Relaxed point defects in Cs2SmLaS4 (Pmma)

Each is one defect in a periodic cell, named by the atoms that it adds and removes. Nearby atoms may have rearranged, and its site needn't be the most stable one. Unless it was free, the lattice is the bulk crystal's, which may come from another functional.

Sm in place of one S atom (Cs16La8S31Sm9, charge -2, atomic moments summing to 0.5 μB), relaxed in r2SCAN:
64
Lattice="0 8.5021 -7.3686 0 -8.5021 -7.3686 -16.1497 0 0" pbc="T T T"
Sm -0.002 -0.003 -14.7
Cs -12.08 0.006 -12.63
S -1.599 0.013 -12.381
S -6.568 0 -12.318
La -8.089 -2.118 -11.043
La -16.096 -1.996 -11.002
La -16.099 2.024 -11.036
La -8.091 2.12 -11.045
Sm -14.161 0 -9.958
S -9.562 -4.258 -9.764
Cs -3.963 -4.233 -9.804
S -9.598 0.002 -9.759
Cs -3.94 0.005 -9.812
Cs -3.953 4.22 -9.809
S -9.549 4.266 -9.758
S -14.622 -4.279 -9.744
S -14.643 4.27 -9.718
Cs -12.16 -6.387 -8.639
S -6.57 2.112 -8.551
Cs -12.166 6.397 -8.636
S -6.554 6.378 -8.551
S -6.562 -6.378 -8.546
S -1.541 -6.384 -8.548
Cs -12.125 -2.277 -8.47
S -1.558 -2.159 -8.495
S -6.574 -2.121 -8.546
S -1.546 2.159 -8.493
S -1.545 6.379 -8.53
Cs -12.079 2.347 -8.432
Sm -8.057 -4.25 -7.355
Sm -0.007 -4.266 -7.353
Sm -8.078 -0.001 -7.367
Sm -8.038 4.25 -7.354
Sm -8.051 8.5 -7.366
Sm -0.064 -0.019 -7.35
Sm -0.018 4.264 -7.341
S -14.64 -6.385 -6.278
S -9.545 -6.37 -6.207
S -9.558 -2.135 -6.169
S -9.542 2.134 -6.163
S -14.625 6.385 -6.239
S -9.54 6.359 -6.206
Cs -3.982 -6.366 -6.142
S -14.663 -2.201 -6.114
Cs -3.985 -2.143 -6.116
Cs -3.973 2.135 -6.121
S -14.673 2.163 -6.145
Cs -3.979 6.372 -6.126
Cs -12.218 -0.011 -5.009
S -6.549 0 -4.955
S -6.554 -4.266 -4.95
S -1.515 -4.306 -4.932
S -1.575 -0.013 -4.876
Cs -12.207 4.326 -4.867
S -6.547 4.263 -4.944
S -1.517 4.301 -4.906
Cs -12.225 -4.372 -4.844
La -0.02 -2.156 -3.662
La -8.057 -2.132 -3.689
La -8.057 2.131 -3.684
La -0.015 2.153 -3.663
S -14.634 -0.004 -2.428
S -9.562 -0.002 -2.408
Cs -3.987 0 -2.411

Sm in place of one Cs atom (Cs15La8S32Sm9, charge +2), relaxed in r2SCAN:
64
Lattice="0 8.5021 -7.3686 0 -8.5021 -7.3686 -16.1497 0 0" pbc="T T T"
Cs -12.093 0.035 -12.431
S -6.626 0.009 -12.289
S -1.441 0.006 -12.28
La -16.1 -2.153 -11.082
La -8.146 -2.123 -11.06
La -16.038 2.127 -11.057
La -8.213 2.124 -11.037
Cs -4.056 -4.195 -9.854
S -9.592 -4.255 -9.766
S -14.636 -4.247 -9.767
Cs -4.051 0.05 -9.792
Cs -4.054 4.204 -9.791
S -9.968 0.168 -9.688
S -10.008 4.043 -9.669
S -14.188 0.243 -9.646
S -14.196 4.019 -9.646
Cs -12.102 -6.376 -8.596
S -6.575 -6.377 -8.604
S -1.5 -6.373 -8.593
S -6.661 -2.053 -8.572
S -1.394 -2.04 -8.574
Sm -12.284 2.135 -8.568
S -6.668 6.298 -8.572
S -1.399 6.297 -8.574
Cs -12.093 -2.259 -8.533
S -6.715 2.127 -8.531
S -1.351 2.13 -8.533
Cs -12.095 6.518 -8.535
Sm -16.146 -4.242 -7.364
Sm -8.073 -4.246 -7.373
Sm -16.009 0.014 -7.382
Sm -8.239 0.018 -7.394
Sm -16.011 4.247 -7.38
Sm -8.247 4.228 -7.39
Sm -16.147 8.498 -7.364
S -14.21 2.132 -6.426
S -9.981 2.121 -6.391
S -14.668 -6.374 -6.226
S -9.553 -6.377 -6.235
S -14.634 -2.151 -6.182
S -9.591 -2.161 -6.182
Cs -4.048 -2.102 -6.168
Cs -4.057 2.129 -6.17
S -14.631 6.409 -6.182
S -9.593 6.412 -6.184
Cs -4.05 6.355 -6.166
Cs -4.051 -6.375 -6.128
Cs -12.095 -4.281 -5.064
S -6.694 0.005 -4.991
S -1.381 0.025 -4.997
S -6.698 4.243 -4.996
S -1.382 4.232 -4.995
S -6.627 -4.261 -4.918
S -1.438 -4.251 -4.909
Cs -12.096 -0.124 -4.824
Cs -12.094 4.379 -4.822
La -16.1 -2.089 -3.711
La -8.14 -2.123 -3.697
La -8.139 2.128 -3.661
La -16.105 2.128 -3.618
Cs -4.054 -0.052 -2.483
S -14.635 0.004 -2.398
S -9.592 0.002 -2.403
Sm -8.074 -0.006 -0.006

Sm in place of one Cs atom (Cs15La8S32Sm9, charge +1, atomic moments summing to 0.4 μB), loosely relaxed in r2SCAN:
64
Lattice="0 8.5021 -7.3686 0 -8.5021 -7.3686 -16.1497 0 0" pbc="T T T"
Cs -12.074 0.049 -12.338
S -6.582 0.01 -12.308
S -1.472 0 -12.306
La -16.101 -2.118 -11.06
La -8.113 -2.119 -11.058
La -16.109 2.124 -11.058
La -8.163 2.122 -11.046
Cs -4.046 -4.22 -9.86
S -9.581 -4.257 -9.773
S -14.634 -4.236 -9.776
S -9.743 0.046 -9.763
Cs -4.047 0.049 -9.797
Cs -4.047 4.216 -9.789
S -14.356 4.085 -9.727
S -9.875 4.128 -9.731
S -14.308 0.288 -9.613
Cs -12.099 -6.373 -8.605
S -6.577 -6.383 -8.609
S -1.488 -6.378 -8.608
Cs -12.077 -2.171 -8.564
S -6.61 -2.088 -8.564
S -1.431 -2.08 -8.569
S -6.638 6.314 -8.574
S -1.403 6.318 -8.581
S -6.67 2.127 -8.536
S -1.384 2.16 -8.515
Sm -12.616 2.255 -8.489
Cs -12.104 6.453 -8.518
Sm -16.148 -4.262 -7.375
Sm -8.06 -4.258 -7.375
Sm -16.088 0.001 -7.365
Sm -8.185 0.001 -7.387
Sm -8.218 4.231 -7.383
Sm -16.013 4.287 -7.351
S -14.372 2.097 -6.323
S -9.866 2.108 -6.315
S -14.666 -6.381 -6.207
S -9.553 -6.385 -6.229
Cs -4.043 -6.372 -6.162
S -14.643 -2.153 -6.197
S -9.583 -2.161 -6.19
Cs -4.052 -2.118 -6.151
Cs -4.05 2.132 -6.16
S -14.64 6.441 -6.154
S -9.58 6.408 -6.18
Cs -4.041 6.35 -6.173
Cs -12.087 -4.287 -5.042
S -6.655 -0.01 -4.978
S -1.431 0.003 -4.97
S -6.651 4.229 -5
S -1.387 4.254 -4.967
S -6.589 -4.266 -4.93
S -1.476 -4.249 -4.928
Cs -12.084 -0.117 -4.855
Cs -12.099 4.35 -4.879
La -8.139 -2.161 -3.688
La -16.084 -2.132 -3.701
La -16.088 2.113 -3.671
La -8.142 2.119 -3.71
Cs -4.046 -0.045 -2.483
S -14.624 -0.004 -2.41
S -9.587 -0.008 -2.408
Sm -8.062 -0.008 -0.007
Sm -0.002 0.01 -0.016
